Relaxed point defects in Be5Cd2Te7 (I-4m2)

Each is one defect in a periodic cell, named by the atoms that it adds and removes. Nearby atoms may have rearranged, and its site needn't be the most stable one. Unless it was free, the lattice is the bulk crystal's, which may come from another functional.

One interstitial H atom (Be45Cd18HTe63, charge +1), loosely relaxed in r2SCAN+rVV10:
127
Lattice="12.3479 0 0 0 12.3479 0 6.174 6.174 21.1297" pbc="T T T"
Be 4.118 8.235 0
Te 4.119 2.059 1.363
Te 8.24 2.059 1.361
Te 12.357 2.059 1.353
Te 4.121 6.176 1.363
Te 8.239 6.176 1.363
Te 12.359 6.174 1.356
Te 4.122 10.295 1.364
Te 8.239 10.292 1.364
Te 12.356 10.293 1.358
Be 2.06 2.06 2.729
Be 6.179 2.061 2.725
Be 10.305 2.059 2.72
Be 2.064 6.172 2.728
Be 6.18 6.171 2.726
Be 10.302 6.172 2.722
Be 2.064 10.294 2.728
Be 6.18 10.297 2.728
Be 10.301 10.294 2.725
Te 2.06 4.117 4.104
Te 6.18 4.115 4.102
Te 10.308 4.113 4.092
Te 2.063 8.233 4.099
Te 6.182 8.233 4.094
Te 10.31 8.232 4.094
Te 2.06 12.349 4.103
Te 6.181 12.353 4.101
Te 10.306 12.353 4.095
Be 4.119 4.109 5.47
Be 8.251 4.104 5.457
Be 12.354 4.117 5.483
Be 4.125 8.234 5.458
Be 8.246 8.233 5.451
Be 12.36 8.233 5.481
Be 4.119 12.357 5.469
Be 8.249 12.365 5.458
Be 12.354 12.351 5.483
Te 4.124 2.057 6.827
Te 8.243 2.061 6.824
Te 12.351 2.06 6.827
Te 4.106 6.179 6.808
Te 8.289 6.168 6.785
Te 12.359 6.182 6.836
Te 4.104 10.288 6.809
Te 8.286 10.3 6.784
Te 12.359 10.286 6.836
Cd 6.213 6.041 8.579
Cd 6.209 10.403 8.582
Cd 14.42 6.138 8.694
Cd 10.306 6.171 8.702
Cd 10.305 10.31 8.7
Cd 14.419 10.323 8.694
Cd 6.183 14.396 8.695
Cd 10.297 14.417 8.69
Cd 14.409 14.406 8.686
Te 6.333 8.22 10.387
Te 6.187 4.117 10.555
Te 10.315 4.121 10.554
Te 14.403 4.107 10.557
H 4.638 8.216 10.601
Te 10.124 8.241 10.565
Te 14.325 8.231 10.553
Te 6.181 12.329 10.556
Te 10.314 12.358 10.552
Te 14.399 12.356 10.557
Cd 4.117 4.077 12.387
Cd 8.26 4.098 12.398
Cd 12.355 4.106 12.423
Cd 12.207 8.229 12.408
Cd 4.112 12.387 12.388
Cd 8.257 12.366 12.396
Cd 12.352 12.354 12.423
Cd 8.185 8.233 12.58
Cd 16.04 8.234 12.701
Te 8.227 6.121 14.318
Te 16.472 6.1 14.315
Te 12.346 6.175 14.279
Te 8.226 10.345 14.318
Te 12.346 10.285 14.279
Te 16.471 10.366 14.319
Te 8.236 14.405 14.283
Te 12.351 14.404 14.291
Te 16.468 14.405 14.293
Be 10.303 6.17 15.648
Be 10.303 10.293 15.648
Be 6.181 14.406 15.633
Be 10.294 14.405 15.634
Be 14.403 14.406 15.639
Be 6.184 6.168 15.671
Be 14.394 6.16 15.652
Be 6.184 10.295 15.672
Be 14.393 10.302 15.654
Te 6.175 8.231 17.018
Te 10.291 8.232 17.01
Te 14.41 8.231 17.007
Te 6.172 12.358 17.024
Te 10.293 12.351 17.015
Te 14.399 12.354 17.022
Te 6.175 16.454 17.024
Te 10.292 16.459 17.014
Te 14.398 16.457 17.022
Be 8.239 8.233 18.39
Be 12.35 8.233 18.386
Be 16.462 8.233 18.39
Be 8.238 12.352 18.39
Be 12.345 12.353 18.396
Be 16.46 12.35 18.395
Be 8.239 16.463 18.392
Be 12.343 16.46 18.396
Be 16.461 16.462 18.392
Te 8.239 6.175 19.751
Te 12.352 6.176 19.753
Te 16.466 6.175 19.752
Te 8.239 10.293 19.751
Te 12.351 10.29 19.753
Te 16.466 10.29 19.754
Te 8.237 14.407 19.757
Te 12.347 14.406 19.763
Te 16.464 14.407 19.758
Be 6.18 6.175 21.118
Be 10.295 6.177 21.124
Be 14.409 6.175 21.124
Be 6.181 10.291 21.118
Be 10.295 10.291 21.125
Be 14.409 10.292 21.124
Be 6.179 14.408 21.122
Be 14.408 14.408 21.127

One interstitial H atom (Be45Cd18HTe63, charge -1), loosely relaxed in r2SCAN+rVV10:
127
Lattice="12.3479 0 0 0 12.3479 0 6.174 6.174 21.1297" pbc="T T T"
Te 4.114 2.06 1.349
Te 4.111 6.171 1.337
Te 8.217 6.172 1.349
Te 12.358 6.172 1.347
Te 4.112 10.301 1.341
Te 8.221 10.298 1.347
Te 12.356 10.3 1.348
Te 8.228 2.06 1.353
Te 12.351 2.06 1.352
Be 2.063 2.064 2.735
Be 6.166 2.061 2.734
Be 10.29 2.061 2.72
Be 10.288 6.15 2.698
Be 2.078 6.24 2.745
Be 6.146 6.238 2.744
Be 2.077 10.232 2.747
Be 6.15 10.231 2.744
Be 10.289 10.322 2.702
Te 10.29 8.235 3.991
Te 2.063 4.129 4.091
Te 6.167 4.126 4.09
Te 10.291 4.117 4.091
Te 2.024 8.235 4.119
Te 6.203 8.234 4.114
Te 2.065 12.346 4.089
Te 6.169 12.345 4.09
Te 10.291 12.356 4.095
Be 4.115 8.236 5.31
Be 4.115 4.126 5.481
Be 8.225 4.113 5.463
Be 12.355 4.113 5.464
Be 4.116 12.347 5.481
Be 8.225 12.365 5.465
Be 12.357 12.364 5.466
Be 9.123 8.239 6.095
Be 11.471 8.239 6.089
Te 4.114 2.062 6.822
Te 8.233 2.068 6.825
Te 12.344 2.067 6.824
Te 4.118 6.203 6.784
Te 4.115 10.27 6.785
Te 8.236 6.105 6.871
Te 12.344 6.102 6.874
H 10.297 8.245 6.927
Te 8.239 10.374 6.873
Te 12.346 10.376 6.875
Cd 10.291 6.017 8.748
Cd 6.134 6.225 8.674
Cd 14.448 6.214 8.676
Cd 6.133 10.276 8.675
Cd 14.45 10.272 8.681
Cd 10.293 10.515 8.747
Cd 6.17 14.42 8.689
Cd 10.288 14.442 8.699
Cd 14.407 14.417 8.692
Te 10.29 8.265 10.429
Te 6.172 4.146 10.529
Te 14.41 4.137 10.536
Te 6.17 12.348 10.534
Te 14.411 12.347 10.539
Te 6.176 8.248 10.569
Te 14.392 8.242 10.567
Te 10.295 4.068 10.674
Te 10.293 12.458 10.672
Cd 4.12 4.109 12.391
Cd 8.175 4.109 12.436
Cd 12.408 4.107 12.436
Cd 4.109 8.234 12.401
Cd 8.303 8.234 12.357
Cd 12.269 8.231 12.358
Cd 4.119 12.356 12.392
Cd 8.177 12.357 12.434
Cd 12.405 12.354 12.437
Te 8.229 6.194 14.272
Te 12.349 6.194 14.269
Te 16.464 6.172 14.269
Te 8.229 10.278 14.27
Te 12.348 10.27 14.27
Te 16.46 10.296 14.27
Te 8.218 14.406 14.312
Te 12.364 14.406 14.309
Te 16.462 14.406 14.281
Be 6.17 6.182 15.617
Be 10.29 6.172 15.612
Be 14.408 6.182 15.615
Be 6.17 10.288 15.614
Be 10.289 10.296 15.612
Be 14.406 10.285 15.616
Be 6.164 14.407 15.638
Be 10.292 14.409 15.634
Be 14.414 14.409 15.641
Te 6.17 8.236 16.997
Te 10.289 8.233 16.987
Te 14.41 8.233 16.998
Te 6.169 12.342 17.002
Te 10.288 12.346 17
Te 14.411 12.341 17.001
Te 6.17 16.471 17.001
Te 10.288 16.47 17.002
Te 14.411 16.475 17.003
Be 8.232 8.235 18.365
Be 12.346 8.236 18.364
Be 16.464 8.234 18.374
Be 8.228 12.348 18.375
Be 12.35 12.349 18.372
Be 16.463 12.341 18.381
Be 8.228 16.467 18.377
Be 12.35 16.466 18.374
Be 16.465 16.474 18.381
Te 8.235 6.183 19.735
Te 12.347 6.182 19.73
Te 16.46 6.184 19.746
Te 8.231 10.286 19.736
Te 12.346 10.288 19.733
Te 16.461 10.284 19.747
Te 8.23 14.407 19.74
Te 12.348 14.407 19.738
Te 16.463 14.407 19.736
Be 6.179 6.174 21.112
Be 10.292 6.171 21.115
Be 14.397 6.173 21.114
Be 6.177 10.295 21.115
Be 10.289 10.297 21.115
Be 14.397 10.295 21.116
Be 6.169 14.409 21.117
Be 10.289 14.411 21.121
Be 14.407 14.408 21.116

One interstitial H atom (Be45Cd18HTe63, atomic moments summing to 0.7 μB), loosely relaxed in r2SCAN+rVV10:
127
Lattice="12.3479 0 0 0 12.3479 0 6.174 6.174 21.1297" pbc="T T T"
Te 4.116 2.061 1.348
Te 4.113 6.173 1.338
Te 8.217 6.172 1.343
Te 12.358 6.17 1.344
Te 4.116 10.298 1.339
Te 8.222 10.302 1.341
Te 12.358 10.3 1.342
Te 8.228 2.061 1.35
Te 12.351 2.062 1.352
Be 2.064 2.062 2.727
Be 6.168 2.062 2.726
Be 10.289 2.062 2.713
Be 10.286 6.145 2.691
Be 2.071 6.22 2.738
Be 6.153 6.222 2.739
Be 2.075 10.249 2.738
Be 6.16 10.252 2.738
Be 10.291 10.328 2.693
Te 10.291 8.236 3.978
Te 2.062 4.125 4.085
Te 6.166 4.123 4.086
Te 10.292 4.117 4.081
Te 2.062 8.235 4.101
Te 6.169 8.238 4.1
Te 2.067 12.348 4.084
Te 6.169 12.349 4.086
Te 10.289 12.358 4.085
Be 4.115 8.234 5.39
Be 4.114 4.119 5.475
Be 8.227 4.107 5.453
Be 12.351 4.107 5.457
Be 4.117 12.354 5.476
Be 8.228 12.374 5.458
Be 12.355 12.373 5.454
Be 9.123 8.238 6.09
Be 11.463 8.241 6.089
Te 4.115 2.063 6.822
Te 8.231 2.07 6.821
Te 12.343 2.066 6.821
Te 4.119 6.187 6.802
Te 4.118 10.283 6.799
Te 8.229 6.107 6.851
Te 12.351 6.106 6.856
H 10.293 8.243 6.923
Te 8.234 10.374 6.852
Te 12.353 10.375 6.852
Cd 10.29 6.009 8.745
Cd 6.146 6.214 8.695
Cd 14.437 6.204 8.696
Cd 6.147 10.282 8.691
Cd 14.439 10.278 8.697
Cd 10.293 10.5 8.746
Cd 6.169 14.419 8.692
Cd 10.287 14.432 8.703
Cd 14.407 14.418 8.694
Te 10.287 8.252 10.423
Te 6.17 4.137 10.535
Te 14.411 4.132 10.542
Te 6.171 12.353 10.537
Te 14.412 12.353 10.541
Te 6.18 8.246 10.569
Te 14.395 8.239 10.569
Te 10.287 4.065 10.664
Te 10.297 12.444 10.664
Cd 4.119 4.111 12.396
Cd 8.176 4.112 12.438
Cd 12.399 4.108 12.436
Cd 4.114 8.235 12.406
Cd 8.303 8.234 12.361
Cd 12.269 8.231 12.363
Cd 4.12 12.359 12.396
Cd 8.183 12.36 12.434
Cd 12.404 12.358 12.441
Te 8.228 6.195 14.272
Te 12.348 6.19 14.274
Te 16.463 6.173 14.273
Te 8.229 10.278 14.271
Te 12.348 10.273 14.275
Te 16.462 10.297 14.274
Te 8.216 14.411 14.311
Te 12.361 14.41 14.315
Te 16.465 14.408 14.285
Be 6.171 6.185 15.62
Be 10.288 6.173 15.615
Be 14.407 6.183 15.619
Be 6.172 10.287 15.618
Be 10.288 10.296 15.615
Be 14.407 10.286 15.62
Be 6.165 14.407 15.642
Be 10.288 14.409 15.635
Be 14.416 14.41 15.642
Te 6.172 8.236 17.007
Te 10.289 8.234 16.993
Te 14.406 8.235 17.007
Te 6.17 12.342 17.008
Te 10.29 12.347 17.003
Te 14.408 12.343 17.005
Te 6.169 16.474 17.004
Te 10.289 16.471 17.004
Te 14.408 16.475 17.007
Be 8.235 8.233 18.37
Be 12.343 8.235 18.37
Be 16.462 8.235 18.377
Be 12.348 12.35 18.375
Be 16.462 12.342 18.38
Be 8.231 12.351 18.374
Be 8.229 16.466 18.373
Be 12.348 16.468 18.375
Be 16.463 16.474 18.379
Te 8.234 6.177 19.737
Te 12.345 6.18 19.737
Te 16.465 6.181 19.748
Te 8.231 10.291 19.735
Te 12.344 10.291 19.738
Te 16.462 10.287 19.748
Te 8.23 14.41 19.743
Te 12.349 14.409 19.74
Te 16.462 14.408 19.739
Be 6.181 6.179 21.111
Be 10.29 6.175 21.113
Be 14.399 6.18 21.109
Be 6.179 10.291 21.111
Be 10.286 10.294 21.112
Be 14.397 10.293 21.111
Be 6.17 14.407 21.114
Be 10.29 14.409 21.117
Be 14.406 14.409 21.113
